Relaxed point defects in Ge2SeS (Pmc21)

Each is one defect in a periodic cell, named by the atoms that it adds and removes. Nearby atoms may have rearranged, and its site needn't be the most stable one. Unless it was free, the lattice is the bulk crystal's, which may come from another functional.

N in place of one S atom (Ge24NS11Se12, charge -1), relaxed in r2SCAN+rVV10:
48
Lattice="-3.7029 8.9983 0 -11.1088 0 0 0 -4.4991 10.748" pbc="T T T"
Ge -7.369 4.99 0.04
Ge -3.651 5 0.039
Ge -11.058 0.478 0.106
Ge -7.37 0.488 0.118
Ge -3.647 0.521 0.061
Ge -11.035 4.983 0.052
Ge -5.584 1.635 2.722
Ge -1.874 1.66 2.703
Ge -12.972 6.066 2.67
Ge -9.269 6.092 2.737
Ge -5.611 6.062 2.735
Se -7.427 -1.219 2.93
Se -3.747 3.383 2.937
Se -3.752 7.718 2.927
Se -3.726 -1.179 2.993
Ge -9.285 1.352 2.974
Se -7.502 3.233 3.019
Se -11.071 3.263 3.01
N -9.298 0.728 4.797
S -5.595 1.086 5.029
S -1.838 1.099 5.006
S -12.95 5.53 5.041
S -5.591 5.526 5.086
S -9.264 5.55 5.075
Ge -3.718 -0.437 5.426
Ge -10.815 -0.333 5.362
Ge -7.768 -0.325 5.365
Ge -7.434 3.949 5.438
Ge -11.113 3.969 5.431
Ge -3.711 3.978 5.4
Ge -9.259 -1.621 8.012
Ge -5.573 -1.586 8.024
Ge -1.837 -1.584 8.032
Ge -5.556 2.928 8.048
Ge -12.952 2.939 8.066
Ge -9.258 2.941 8.079
Se -3.697 -3.272 8.334
Se -11.092 1.232 8.34
Se -7.399 1.221 8.328
Se -3.685 1.221 8.325
Se -11.104 -3.309 8.359
Se -7.391 -3.311 8.361
S -9.218 -1.062 10.366
S -5.524 -1.047 10.376
S -1.81 -1.042 10.386
S -12.926 3.43 10.423
S -5.536 3.448 10.396
S -9.216 3.462 10.421

N in place of one S atom (Ge24NS11Se12, charge +1), relaxed in r2SCAN+rVV10:
48
Lattice="-3.7029 8.9983 0 -11.1088 0 0 0 -4.4991 10.748" pbc="T T T"
Ge -11.032 0.621 0.014
Ge -7.369 4.943 0.048
Ge -11.036 4.954 0.043
Ge -3.662 4.974 0.047
Ge -12.967 6.235 2.632
Ge -9.275 6.215 2.679
Ge -5.594 6.209 2.656
Ge -5.607 1.475 2.76
Ge -1.901 1.494 2.766
Se -3.762 3.232 2.877
Se -11.074 3.122 2.995
Se -7.529 3.105 2.971
Se -3.728 -1.108 3.107
Se -11.137 -1.148 3.15
Se -7.429 -1.115 3.182
Ge -9.303 1.393 3.172
N -9.284 0.698 4.931
S -12.967 5.462 4.924
S -9.258 5.509 4.988
S -5.577 5.471 4.978
S -5.599 1.117 5.106
S -1.847 1.122 5.113
Ge -3.715 3.894 5.314
Ge -11.098 3.969 5.422
Ge -7.403 3.956 5.403
Ge -3.714 -0.413 5.591
Ge -10.843 -0.273 5.578
Ge -7.713 -0.261 5.592
Ge -9.264 -1.633 7.919
Ge -5.57 -1.572 7.956
Ge -1.841 -1.557 7.987
Ge -12.958 2.983 8.107
Ge -9.247 2.973 8.099
Ge -5.542 2.98 8.099
Se -7.392 -3.314 8.238
Se -11.107 -3.305 8.274
Se -3.693 -3.254 8.27
Se -11.088 1.281 8.379
Se -7.392 1.277 8.396
Se -3.688 1.264 8.363
S -9.217 -1.072 10.263
S -5.528 -1.062 10.316
S -1.809 -1.052 10.343
S -12.913 3.526 10.441
S -9.219 3.552 10.416
S -5.495 3.55 10.428
Ge -7.358 -3.878 10.733
Ge -3.637 -3.879 10.747

N in place of one S atom (Ge24NS11Se12, atomic moments summing to 0.7 μB), loosely relaxed in r2SCAN+rVV10:
48
Lattice="-3.7029 8.9983 0 -11.1088 0 0 0 -4.4991 10.748" pbc="T T T"
Ge -11.041 4.989 0.037
Ge -7.374 4.983 0.044
Ge -3.661 5.004 0.028
Ge -11.042 0.54 0.067
Ge -7.373 0.545 0.055
Ge -3.643 0.546 0.066
Ge -5.58 1.583 2.711
Ge -1.883 1.613 2.706
Ge -12.976 6.082 2.654
Ge -9.269 6.098 2.707
Ge -5.606 6.078 2.701
Se -3.749 3.332 2.938
Se -7.432 -1.225 3.013
Se -3.727 -1.184 2.999
Ge -9.294 1.418 3.014
Se -11.074 3.222 3.018
Se -7.501 3.188 3.005
Se -3.743 7.729 3.004
N -9.294 0.672 4.773
S -5.596 1.057 5.024
S -1.831 1.067 5.016
S -12.955 5.499 5.007
S -9.253 5.526 5.052
S -5.59 5.493 5.055
Ge -3.716 -0.473 5.444
Ge -10.835 -0.336 5.394
Ge -7.742 -0.331 5.393
Ge -7.425 3.944 5.449
Ge -3.715 3.944 5.398
Ge -11.102 3.972 5.457
Ge -9.262 -1.615 7.982
Ge -5.568 -1.582 8.012
Ge -1.849 -1.577 8.03
Ge -12.957 2.952 8.078
Ge -9.258 2.959 8.102
Ge -5.553 2.954 8.08
Se -11.106 -3.301 8.336
Se -7.392 -3.308 8.318
Se -3.699 -3.272 8.335
Se -11.093 1.249 8.344
Se -3.691 1.238 8.328
Se -7.4 1.25 8.36
S -9.223 -1.054 10.33
S -5.531 -1.044 10.361
S -1.814 -1.035 10.378
S -12.926 3.464 10.432
S -9.227 3.492 10.442
S -5.508 3.485 10.429
